Relaxed structures: Pnma SrSnO3(001) on R-3 CaSnO3(10-14)

1 cell of SrSnO3(001) on 1 of CaSnO3(10-14), with [100] along [1-210]; the film is strained by +0.7% and −3.8% in the plane and +1.4% along its normal. The learned potential PET-MAD placed the film on the substrate, for up to three pairs of terminations. DFT then relaxed up to 6 Å on each side of the interface, with the rest of the substrate held and the rest of the film rigid, and the same atoms of each slab alone.

The interface (14 Ca, 84 O, 28 Sn and 14 Sr atoms), relaxed in r2SCAN+rVV10:
140
Lattice="5.5036 0 0 0 8.1387 0 0 0 53.76" pbc="T T F"
O 3.832 0.21 6.62
O 5.064 5.6 7.244
O 0.91 1.284 7.33
Sn 5.427 7.565 7.589
Ca 5.488 3.33 7.7
Ca 2.918 5.326 8.004
Sn 2.73 0.902 8.141
O 3.362 2.914 8.341
O 1.753 7.175 8.472
O 4.33 8.088 9.238
O 1.128 4.163 9.47
O 2.09 1.298 10.145
O 3.705 5.09 10.196
Sn 2.743 3.206 10.411
Ca 2.737 7.132 10.678
Ca 0.01 0.783 10.944
Sn 0.004 4.688 11.121
O 4.544 2.817 11.33
O 0.659 6.604 11.435
O 1.628 3.708 12.081
O 3.876 7.909 12.462
O 4.838 5.008 13.122
O 0.962 0.671 13.183
Sn 0 6.93 13.413
Ca 0 2.704 13.609
Ca 2.752 4.496 13.912
Sn 2.752 0.269 14.108
O 1.79 6.528 14.338
O 3.418 2.191 14.399
O 4.379 7.429 15.059
O 1.124 3.492 15.44
O 2.086 0.591 16.099
O 3.713 4.393 16.161
Sn 2.752 2.513 16.39
Ca 2.752 6.425 16.587
Ca 0 0.079 16.89
Sn 0 3.991 17.086
O 4.542 2.111 17.316
O 0.666 5.913 17.377
O 1.628 3.012 18.036
O 3.876 7.213 18.418
O 4.838 4.312 19.077
O 0.962 8.114 19.138
Sn 0 6.234 19.368
Ca 0 2.008 19.564
Ca 2.752 3.8 19.867
Sn 2.752 7.713 20.064
O 1.79 5.833 20.293
O 3.418 1.496 20.355
O 4.379 6.734 21.014
O 1.124 2.796 21.395
O 2.103 8.03 22.04
O 3.689 3.699 22.18
Sn 2.739 1.812 22.334
Ca 2.758 5.744 22.56
Ca 0.001 7.601 22.811
Sn 5.5 3.277 23.064
O 4.497 1.457 23.328
O 0.652 5.188 23.256
O 1.565 2.241 23.957
O 4.018 6.532 24.316
O 1.034 7.486 24.944
O 4.989 3.652 25.201
Sn 0.155 5.6 25.256
Ca 2.816 3.082 25.581
Ca 0.079 1.254 25.71
O 2.055 5.189 25.853
Sn 2.837 7.119 25.858
O 3.385 0.878 26.161
O 4.624 6.348 26.968
O 1.886 2.968 27.619
O 1.994 7.062 27.741
O 0.055 0.961 28.208
Sr 2.947 0.945 28.647
Sr 3.01 5.021 28.633
Sn 0.233 7.005 28.637
Sn 0.362 2.917 28.839
O 0.262 4.939 29.066
O 4.139 2.78 29.863
O 4.165 7.229 29.896
O 1.342 7.256 30.402
O 1.376 2.602 30.506
O 2.937 4.972 31.208
Sn 3.021 2.949 31.606
Sr 0.35 5.005 31.603
Sn 2.988 7.007 31.563
Sr 0.14 0.835 31.657
O 3.099 0.906 31.956
O 4.583 3.228 32.848
O 4.563 6.743 32.847
O 1.833 3.225 33.242
O 1.833 6.739 33.242
O 0.3 0.912 34.115
Sr 2.908 0.912 34.5
Sn 0.26 2.946 34.495
Sr 3.116 4.981 34.489
Sn 0.26 7.016 34.495
O 0.22 4.981 34.874
O 4.191 2.668 35.748
O 4.192 7.295 35.748
O 1.439 2.669 36.139
O 1.441 7.294 36.139
O 2.972 4.981 37.012
Sr 0.156 0.912 37.386
Sn 3.012 2.946 37.392
Sr 0.364 4.981 37.397
Sn 3.012 7.016 37.392
O 3.052 0.912 37.772
O 4.585 3.225 38.645
O 4.585 6.738 38.645
O 1.833 3.225 39.037
O 1.833 6.739 39.037
O 0.3 0.912 39.91
Sr 2.908 0.912 40.295
Sn 0.26 2.946 40.29
Sr 3.116 4.981 40.284
Sn 0.26 7.016 40.29
O 0.22 4.981 40.669
O 4.191 2.668 41.543
O 4.192 7.295 41.543
O 1.439 2.669 41.935
O 1.441 7.294 41.934
O 2.95 4.981 42.81
Sr 0.39 4.982 43.106
Sr 0.158 0.912 43.152
Sn 3.008 2.949 43.21
Sn 3.009 7.012 43.211
O 3.06 0.912 43.587
O 4.737 3.147 44.232
O 4.738 6.816 44.232
O 1.949 3.204 44.979
O 1.948 6.757 44.978
O 0.527 0.913 45.861
Sn 0.186 2.997 45.984
Sn 0.186 6.966 45.985
Sr 3.06 0.913 46.132
O 0.499 4.981 46.52
Sr 3.046 4.983 46.544
O 4.127 2.857 47.132
O 4.127 7.104 47.132

The strained slab of Pnma SrSnO3(001) alone (42 O, 14 Sn and 14 Sr atoms), relaxed in r2SCAN+rVV10:
70
Lattice="5.5036 0 0 0 8.1387 0 0 0 33.6" pbc="T T F"
O 1.875 3.043 7.066
O 1.875 6.913 7.065
Sr 2.943 0.909 7.638
O 0.042 0.909 7.705
Sr 2.958 4.978 8.051
Sn 0.318 2.9 8.212
Sn 0.319 7.057 8.212
O 5.493 4.978 8.339
O 4.058 2.686 9.208
O 4.058 7.27 9.207
O 1.267 2.76 9.964
O 1.267 7.197 9.964
O 2.965 4.978 10.609
Sn 3.001 2.94 10.976
Sr 0.348 4.978 11.047
Sn 3.001 7.017 10.976
Sr 0.117 0.909 11.08
O 3.054 0.909 11.37
O 4.567 3.2 12.252
O 4.567 6.756 12.253
O 1.837 3.222 12.653
O 1.837 6.735 12.652
O 0.304 0.909 13.526
Sr 2.912 0.909 13.911
Sn 0.264 2.943 13.905
Sr 3.12 4.978 13.899
Sn 0.264 7.013 13.905
O 0.224 4.978 14.285
O 4.195 2.665 15.159
O 4.196 7.292 15.159
O 1.445 7.291 15.55
O 1.443 2.666 15.55
O 2.976 4.978 16.423
Sr 0.16 0.909 16.797
Sn 3.016 2.943 16.803
Sr 0.368 4.978 16.808
Sn 3.016 7.013 16.803
O 3.056 0.909 17.183
O 4.589 3.222 18.056
O 4.589 6.735 18.056
O 1.837 3.222 18.448
O 1.837 6.735 18.448
O 0.304 0.909 19.321
Sr 2.912 0.909 19.706
Sn 0.264 2.943 19.701
Sr 3.12 4.978 19.695
Sn 0.264 7.013 19.701
O 0.224 4.978 20.08
O 4.195 2.665 20.954
O 4.196 7.292 20.954
O 1.443 2.666 21.346
O 1.445 7.291 21.345
O 2.954 4.978 22.221
Sr 0.394 4.979 22.517
Sr 0.162 0.909 22.563
Sn 3.012 2.946 22.621
Sn 3.013 7.009 22.622
O 3.064 0.909 22.998
O 4.741 3.144 23.643
O 4.742 6.812 23.643
O 1.953 3.201 24.39
O 1.952 6.754 24.389
O 0.531 0.91 25.272
Sn 0.19 2.994 25.395
Sn 0.19 6.963 25.396
Sr 3.064 0.91 25.543
O 0.503 4.978 25.931
Sr 3.05 4.98 25.955
O 4.131 2.854 26.543
O 4.131 7.101 26.543

The interface (14 Ca, 84 O, 28 Sn and 14 Sr atoms), relaxed in r2SCAN+rVV10:
140
Lattice="5.5036 0 0 0 8.1387 0 0 0 53.76" pbc="T T F"
O 3.832 0.21 6.538
O 0.91 1.284 7.248
O 5.064 5.6 7.162
Sn 5.427 7.565 7.507
Ca 5.488 3.33 7.618
Ca 2.918 5.326 7.922
Sn 2.73 0.902 8.059
O 3.362 2.914 8.259
O 1.753 7.175 8.39
O 4.33 8.088 9.156
O 1.128 4.163 9.388
O 2.09 1.298 10.063
O 3.705 5.09 10.114
Sn 2.743 3.206 10.329
Ca 2.737 7.132 10.596
Ca 0.01 0.783 10.862
Sn 0.004 4.688 11.039
O 4.544 2.817 11.248
O 0.659 6.604 11.353
O 1.628 3.708 11.999
O 3.876 7.909 12.38
O 4.838 5.008 13.04
O 0.962 0.671 13.101
Sn 0 6.93 13.331
Ca 0 2.704 13.527
Ca 2.752 4.496 13.83
Sn 2.752 0.269 14.026
O 3.418 2.191 14.318
O 1.79 6.528 14.256
O 4.379 7.429 14.977
O 1.124 3.492 15.358
O 2.086 0.591 16.017
O 3.713 4.393 16.079
Sn 2.752 2.513 16.308
Ca 2.752 6.425 16.505
Ca 0 0.079 16.808
Sn 0 3.991 17.004
O 4.542 2.111 17.234
O 0.666 5.913 17.295
O 1.628 3.012 17.954
O 3.876 7.213 18.336
O 4.838 4.312 18.995
O 0.962 8.114 19.056
Sn 0 6.234 19.286
Ca 0 2.008 19.483
Ca 2.752 3.8 19.785
Sn 2.752 7.713 19.982
O 1.79 5.833 20.211
O 3.418 1.496 20.273
O 4.379 6.734 20.932
O 1.124 2.796 21.313
O 2.095 8.03 21.965
O 3.707 3.695 22.073
Sn 2.746 1.815 22.269
Ca 2.74 5.727 22.449
Ca 5.498 7.566 22.732
Sn 0.014 3.292 22.974
O 4.518 1.436 23.237
O 0.648 5.229 23.207
O 1.598 2.297 23.893
O 3.881 6.455 24.3
O 0.935 7.453 24.88
O 4.969 3.641 25.009
Sn 0.054 5.593 25.213
Ca 5.412 1.239 25.576
Ca 2.872 3.157 25.579
Sn 2.717 7.13 25.832
O 1.858 5.137 26.032
O 3.204 0.913 26.062
O 4.526 6.491 26.917
O 3.814 3.275 27.653
O 1.891 7.208 27.68
O 0.118 1.16 28.071
Sr 2.844 1.089 28.601
Sn 0.117 7.172 28.574
Sr 2.806 5.202 28.67
Sn 5.411 3.112 28.781
O 0.2 5.119 29.057
O 1.614 2.848 29.847
O 4.095 7.429 29.958
O 1.256 7.535 30.232
O 4.404 2.848 30.471
O 2.819 5.161 31.199
Sn 2.732 7.195 31.544
Sr 0.054 1.032 31.617
Sn 2.745 3.119 31.568
Sr 5.436 5.184 31.583
O 2.764 1.08 31.945
O 1.171 3.38 32.795
O 1.233 6.881 32.897
O 3.933 3.408 33.207
O 3.934 6.921 33.208
O 5.466 1.095 34.08
Sr 2.858 1.095 34.466
Sn 0.003 3.13 34.46
Sr 2.65 5.165 34.454
Sn 0.003 7.2 34.46
O 0.043 5.165 34.839
O 1.574 2.851 35.714
O 1.576 7.478 35.714
O 4.326 2.852 36.105
O 4.327 7.477 36.105
O 2.794 5.165 36.978
Sr 0.107 1.096 37.352
Sn 2.754 3.13 37.358
Sr 5.403 5.165 37.363
Sn 2.755 7.2 37.358
O 2.715 1.095 37.737
O 1.182 3.408 38.611
O 1.181 6.921 38.61
O 3.933 3.408 39.002
O 3.934 6.921 39.003
O 5.466 1.095 39.876
Sr 2.65 5.165 40.249
Sr 2.858 1.095 40.261
Sn 0.003 3.13 40.255
Sn 0.003 7.2 40.255
O 0.043 5.165 40.635
O 1.574 2.851 41.509
O 1.576 7.478 41.509
O 4.326 2.852 41.9
O 4.327 7.477 41.9
O 2.694 5.153 42.743
Sr 0.103 1.106 43.145
Sr 5.463 5.203 43.106
Sn 2.774 3.141 43.171
Sn 2.745 7.191 43.16
O 2.775 1.093 43.554
O 1.062 3.305 44.202
O 4.086 6.67 44.508
O 1.341 7.038 44.702
O 3.871 3.396 44.988
O 5.437 1.1 45.775
Sn 0.144 3.203 45.976
Sn 5.246 7.183 46.016
Sr 2.711 1.124 46.094
Sr 2.695 5.235 46.352
O 0.102 5.222 46.462
O 1.695 3.027 47.132
O 3.699 7.345 47.212

The strained slab of Pnma SrSnO3(001) alone (42 O, 14 Sn and 14 Sr atoms), relaxed in r2SCAN+rVV10:
70
Lattice="5.5036 0 0 0 8.1387 0 0 0 33.6" pbc="T T F"
O 3.769 3.232 7.023
O 1.728 7.101 6.979
Sr 2.753 1.074 7.771
O 5.446 1.085 7.766
Sr 2.741 5.166 8.053
Sn 0.169 7.229 8.14
Sn 5.328 3.094 8.168
O 0.014 5.164 8.348
O 1.611 2.904 9.173
O 3.938 7.379 9.264
O 1.138 7.461 9.836
O 4.433 2.969 9.941
O 2.764 5.165 10.608
Sn 2.734 3.13 10.967
Sr 5.433 5.187 11
Sn 2.728 7.191 10.989
Sr 0.026 1.115 11.052
O 2.776 1.086 11.34
O 1.157 3.351 12.197
O 1.27 6.849 12.384
O 3.93 3.404 12.635
O 3.931 6.918 12.636
O 5.463 1.091 13.508
Sr 2.855 1.092 13.894
Sn 5.503 3.126 13.888
Sr 2.647 5.161 13.882
Sn 0 7.196 13.888
O 0.04 5.161 14.268
O 1.571 2.847 15.142
O 1.572 7.474 15.142
O 4.323 2.848 15.533
O 4.324 7.474 15.533
O 2.791 5.161 16.406
Sr 0.103 1.092 16.78
Sn 2.751 3.126 16.786
Sr 5.399 5.161 16.791
Sn 2.751 7.196 16.786
O 2.711 1.092 17.165
O 1.179 3.404 18.039
O 1.178 6.918 18.039
O 3.93 3.404 18.431
O 3.931 6.918 18.431
O 5.463 1.091 19.304
Sr 2.855 1.092 19.689
Sn 5.503 3.126 19.684
Sr 2.647 5.161 19.678
Sn 0 7.196 19.684
O 0.04 5.161 20.063
O 1.571 2.847 20.937
O 1.572 7.474 20.937
O 4.323 2.848 21.328
O 4.324 7.474 21.328
O 2.691 5.149 22.171
Sr 5.46 5.2 22.534
Sr 0.1 1.102 22.574
Sn 2.77 3.137 22.599
Sn 2.742 7.188 22.588
O 2.771 1.089 22.982
O 1.059 3.302 23.63
O 4.083 6.667 23.936
O 1.337 7.034 24.13
O 3.868 3.392 24.416
O 5.433 1.097 25.203
Sn 0.141 3.2 25.404
Sn 5.242 7.18 25.444
Sr 2.708 1.12 25.523
Sr 2.692 5.231 25.78
O 0.099 5.218 25.89
O 1.692 3.023 26.56
O 3.695 7.342 26.64
